Relaxed surfaces of InNiCu2 (Pmmn)

Miller indices refer to the conventional cell with roughly a = 5.3 Å, b = 4.2 Å, c = 4.8 Å. A slab's termination, or an adsorbate's site, needn't be the most stable one. Unless it was free, the lattice is the bulk crystal's, which may come from another functional.

A (001) slab (8 Cu, 4 In and 4 Ni atoms), relaxed in RPBE:
16
Lattice="4.3772 0 0 0 5.3858 0 0 0 22.6974" pbc="T T F"
In 0 0 7.093
Ni 0 2.693 7.601
Cu 2.189 1.386 8.153
Cu 2.189 4 8.153
Cu 0 1.312 9.66
Cu 0 4.074 9.66
Ni 2.189 0 10.407
In 2.189 2.693 10.636
In 0 0 12.061
Ni 0 2.693 12.29
Cu 2.189 1.381 13.037
Cu 2.189 4.005 13.037
Cu 0 1.307 14.544
Cu 0 4.079 14.544
Ni 2.189 0 15.096
In 2.189 2.693 15.605

A (001) slab with H added as an adsorbate (16 Cu, 1 H, 8 In and 8 Ni atoms), relaxed in RPBE with the first 16 atoms held:
33
Lattice="4.3772 5.3858 0 -4.3772 5.3858 0 0 0 22.6974" pbc="T T F"
In 0 0 5.843
In 0 5.386 5.843
Ni 0 2.693 6.351
Ni 0 8.079 6.351
Cu -2.189 4 6.903
Cu 2.189 4 6.903
Cu -2.189 6.772 6.903
Cu 2.189 6.772 6.903
Cu 0 1.312 8.41
Cu 0 4.074 8.41
Cu 0 6.698 8.41
Cu 0 9.46 8.41
Ni -2.189 5.386 9.157
Ni 2.189 5.386 9.157
In -2.189 2.693 9.386
In 2.189 2.693 9.386
In 0.006 5.386 10.809
In 4.369 5.386 10.813
Ni -0.002 2.704 11.081
Ni -0.002 8.068 11.081
Cu -2.189 4.016 11.786
Cu 2.194 4.007 11.804
Cu -2.189 6.756 11.786
Cu 2.194 6.764 11.804
Cu 0.046 1.295 13.321
Cu 0.034 4.072 13.322
Cu 0.034 6.7 13.322
Cu 0.046 9.477 13.321
Ni -2.118 5.386 13.913
Ni 2.277 5.386 13.876
In -2.161 2.682 14.357
H -0.541 5.386 14.379
In -2.161 8.089 14.357

A (001) slab with H added as an adsorbate (16 Cu, 1 H, 8 In and 8 Ni atoms), relaxed in RPBE with the first 16 atoms held:
33
Lattice="4.3772 5.3858 0 -4.3772 5.3858 0 0 0 22.6974" pbc="T T F"
In 0 0 5.843
In 0 5.386 5.843
Ni 0 2.693 6.351
Ni 0 8.079 6.351
Cu -2.189 4 6.903
Cu 2.189 4 6.903
Cu -2.189 6.772 6.903
Cu 2.189 6.772 6.903
Cu 0 1.312 8.41
Cu 0 4.074 8.41
Cu 0 6.698 8.41
Cu 0 9.46 8.41
Ni -2.189 5.386 9.157
Ni 2.189 5.386 9.157
In -2.189 2.693 9.386
In 2.189 2.693 9.386
In 0 0 10.807
In 0 5.386 10.809
Ni 0 2.701 11.074
Ni 0 8.071 11.074
Cu -2.204 4.015 11.801
Cu 2.204 4.015 11.801
Cu -2.204 6.757 11.801
Cu 2.204 6.757 11.801
Cu 0 1.268 13.341
Cu 0 4.022 13.283
Cu 0 6.749 13.283
Cu 0 9.504 13.341
Ni -2.089 5.386 13.915
Ni 2.089 5.386 13.915
H 0 5.386 14.328
In -2.189 2.693 14.358
In 2.189 2.693 14.358

A (001) slab with H added as an adsorbate (16 Cu, 1 H, 8 In and 8 Ni atoms), relaxed in RPBE with the first 16 atoms held:
33
Lattice="4.3772 5.3858 0 -4.3772 5.3858 0 0 0 22.6974" pbc="T T F"
In 0 0 5.843
In 0 5.386 5.843
Ni 0 2.693 6.351
Ni 0 8.079 6.351
Cu -2.189 4 6.903
Cu 2.189 4 6.903
Cu -2.189 6.772 6.903
Cu 2.189 6.772 6.903
Cu 0 1.312 8.41
Cu 0 4.074 8.41
Cu 0 6.698 8.41
Cu 0 9.46 8.41
Ni -2.189 5.386 9.157
Ni 2.189 5.386 9.157
In -2.189 2.693 9.386
In 2.189 2.693 9.386
In -0.009 5.368 10.817
In 0.009 10.754 10.817
Ni 0 2.68 11.041
Ni 0 8.065 11.041
Cu -2.189 4.01 11.841
Cu 2.189 3.986 11.801
Cu -2.189 6.756 11.793
Cu 2.189 6.754 11.787
Cu -0.026 1.305 13.273
Cu -0.004 4.057 13.311
Cu 0.026 6.691 13.273
Cu 0.004 9.443 13.311
Ni 2.189 5.372 13.859
Ni -2.189 5.432 13.959
In -2.189 2.697 14.395
In 2.189 2.719 14.397
H -2.189 6.195 15.3

A (001) slab with S added as an adsorbate (16 Cu, 8 In, 8 Ni and 1 S atoms), relaxed in RPBE with the first 16 atoms held:
33
Lattice="4.3772 5.3858 0 -4.3772 5.3858 0 0 0 22.6974" pbc="T T F"
In 0 0 5.843
In 0 5.386 5.843
Ni 0 2.693 6.351
Ni 0 8.079 6.351
Cu -2.189 4 6.903
Cu 2.189 4 6.903
Cu -2.189 6.772 6.903
Cu 2.189 6.772 6.903
Cu 0 1.312 8.41
Cu 0 4.074 8.41
Cu 0 6.698 8.41
Cu 0 9.46 8.41
Ni -2.189 5.386 9.157
Ni 2.189 5.386 9.157
In -2.189 2.693 9.386
In 2.189 2.693 9.386
In 0 0 10.819
In 0 5.386 10.807
Ni 0 2.7 11.027
Ni 0 8.072 11.027
Cu -2.221 4.017 11.817
Cu 2.221 4.017 11.817
Cu -2.221 6.754 11.817
Cu 2.221 6.754 11.817
Cu 0 3.915 13.211
Cu 0 6.857 13.211
Cu 0 1.249 13.348
Cu 0 9.523 13.348
Ni -2.042 5.386 13.999
Ni 2.042 5.386 13.999
In -2.189 2.693 14.376
In 2.189 2.693 14.376
S 0 5.386 14.993
